Relaxed structures: Hf3AlN2

In Hf3AlN2, one Al atom in 8 was replaced by Zn or Ge. All runs used one cell of 48 atoms, in which the atoms and the lattice relaxed.

Hf3AlN2 (P63/mmc), relaxed in HSE06:
{"group": "P6_3/mmc", "cell": {"a": 3.173, "c": 19.599}, "sites": [["Al", "2b", 0, 0, 0.25], ["Hf", "2a", 0, 0, 0], ["Hf", "4f", "1/3", "2/3", 0.6344], ["N", "4f", "1/3", "2/3", 0.0653]]}

Zn substituting for Al in Hf3AlN2 (P63/mmc), 1 in 8, relaxed in r2SCAN:
{"group": "P-6m2", "cell": {"a": 6.349, "c": 19.587}, "sites": [["Al", "1b", 0, 0, 0.5], ["Al", "3j", 0.0022, 0.5011, 0], ["Al", "3k", 0.5001, 0.0002, 0.5], ["Hf", "2g", 0, 0, 0.249], ["Hf", "2h", "1/3", "2/3", 0.3845], ["Hf", "2i", "2/3", "1/3", 0.1156], ["Hf", "6n", 0, 0.5, 0.2498], ["Hf", "6n", 0.1661, 0.3322, 0.1153], ["Hf", "6n", 0.3336, 0.1668, 0.3844], ["N", "2h", "1/3", "2/3", 0.1838], ["N", "2i", "2/3", "1/3", 0.3152], ["N", "6n", 0.1665, 0.3329, 0.3152], ["N", "6n", 0.3341, 0.167, 0.1842], ["Zn", "1a", 0, 0, 0]]}

Zn substituting for Al in Hf3AlN2 (P63/mmc), 1 in 8, relaxed in PBEsol:
{"group": "P-6m2", "cell": {"a": 6.322, "c": 19.454}, "sites": [["Al", "1b", 0, 0, 0.5], ["Al", "3j", 0.0009, 0.5005, 0], ["Al", "3k", 0.0001, 0.5001, 0.5], ["Hf", "2g", 0, 0, 0.2491], ["Hf", "2h", "1/3", "2/3", 0.3837], ["Hf", "2i", "2/3", "1/3", 0.1163], ["Hf", "6n", 0, 0.5, 0.2497], ["Hf", "6n", 0.1661, 0.3322, 0.1159], ["Hf", "6n", 0.3335, 0.1668, 0.3836], ["N", "2h", "1/3", "2/3", 0.1827], ["N", "2i", "2/3", "1/3", 0.3161], ["N", "6n", 0.1665, 0.333, 0.3161], ["N", "6n", 0.3339, 0.167, 0.1832], ["Zn", "1a", 0, 0, 0]]}

Zn substituting for Al in Hf3AlN2 (P63/mmc), 1 in 8, relaxed in HSE06:
{"group": "P-6m2", "cell": {"a": 6.353, "c": 19.581}, "sites": [["Al", "1b", 0, 0, 0.5], ["Al", "3j", 0.0033, 0.5017, 0], ["Al", "3k", 0.0001, 0.5, 0.5], ["Hf", "2g", 0, 0, 0.2491], ["Hf", "2h", "1/3", "2/3", 0.3845], ["Hf", "2i", "2/3", "1/3", 0.116], ["Hf", "6n", 0.1662, 0.3324, 0.1158], ["Hf", "6n", 0.3337, 0.1669, 0.3843], ["Hf", "6n", 0.5001, 0.0001, 0.25], ["N", "2h", "1/3", "2/3", 0.1841], ["N", "2i", "2/3", "1/3", 0.3153], ["N", "6n", 0.1664, 0.3328, 0.3153], ["N", "6n", 0.3343, 0.1671, 0.1845], ["Zn", "1a", 0, 0, 0]]}

Ge substituting for Al in Hf3AlN2 (P63/mmc), 1 in 8, relaxed in r2SCAN:
{"group": "P-6m2", "cell": {"a": 6.338, "c": 19.581}, "sites": [["Al", "1b", 0, 0, 0.5], ["Al", "3j", 0.5051, 0.0101, 0], ["Al", "3k", 0.5001, 0.0001, 0.5], ["Ge", "1a", 0, 0, 0], ["Hf", "2g", 0, 0, 0.2493], ["Hf", "2h", "1/3", "2/3", 0.3841], ["Hf", "2i", "2/3", "1/3", 0.1157], ["Hf", "6n", 0.0004, 0.5002, 0.2494], ["Hf", "6n", 0.1663, 0.3327, 0.1135], ["Hf", "6n", 0.3336, 0.1668, 0.3841], ["N", "2h", "1/3", "2/3", 0.1833], ["N", "2i", "2/3", "1/3", 0.3146], ["N", "6n", 0.1667, 0.3334, 0.3146], ["N", "6n", 0.3321, 0.166, 0.1838]]}

Ge substituting for Al in Hf3AlN2 (P63/mmc), 1 in 8, relaxed in PBEsol:
{"group": "P-6m2", "cell": {"a": 6.308, "c": 19.467}, "sites": [["Al", "1b", 0, 0, 0.5], ["Al", "3j", 0.5047, 0.0094, 0], ["Al", "3k", 0.5002, 0.0003, 0.5], ["Ge", "1a", 0, 0, 0], ["Hf", "2g", 0, 0, 0.2493], ["Hf", "2h", "1/3", "2/3", 0.3833], ["Hf", "2i", "2/3", "1/3", 0.1164], ["Hf", "6n", 0.0004, 0.5002, 0.2493], ["Hf", "6n", 0.1663, 0.3327, 0.1142], ["Hf", "6n", 0.3335, 0.1668, 0.3833], ["N", "2h", "1/3", "2/3", 0.1824], ["N", "2i", "2/3", "1/3", 0.3155], ["N", "6n", 0.1667, 0.3334, 0.3156], ["N", "6n", 0.3319, 0.166, 0.1829]]}

Ge substituting for Al in Hf3AlN2 (P63/mmc), 1 in 8, relaxed in HSE06:
{"group": "P-6m2", "cell": {"a": 6.341, "c": 19.559}, "sites": [["Al", "1b", 0, 0, 0.5], ["Al", "3j", 0.5051, 0.0102, 0], ["Al", "3k", 0.5001, 0.0001, 0.5], ["Ge", "1a", 0, 0, 0], ["Hf", "2g", 0, 0, 0.2493], ["Hf", "2h", "1/3", "2/3", 0.3839], ["Hf", "2i", "2/3", "1/3", 0.1158], ["Hf", "6n", 0.0004, 0.5002, 0.2494], ["Hf", "6n", 0.1663, 0.3326, 0.1137], ["Hf", "6n", 0.3336, 0.1668, 0.3839], ["N", "2h", "1/3", "2/3", 0.1833], ["N", "2i", "2/3", "1/3", 0.3145], ["N", "6n", 0.1667, 0.3334, 0.3146], ["N", "6n", 0.3322, 0.1661, 0.1839]]}
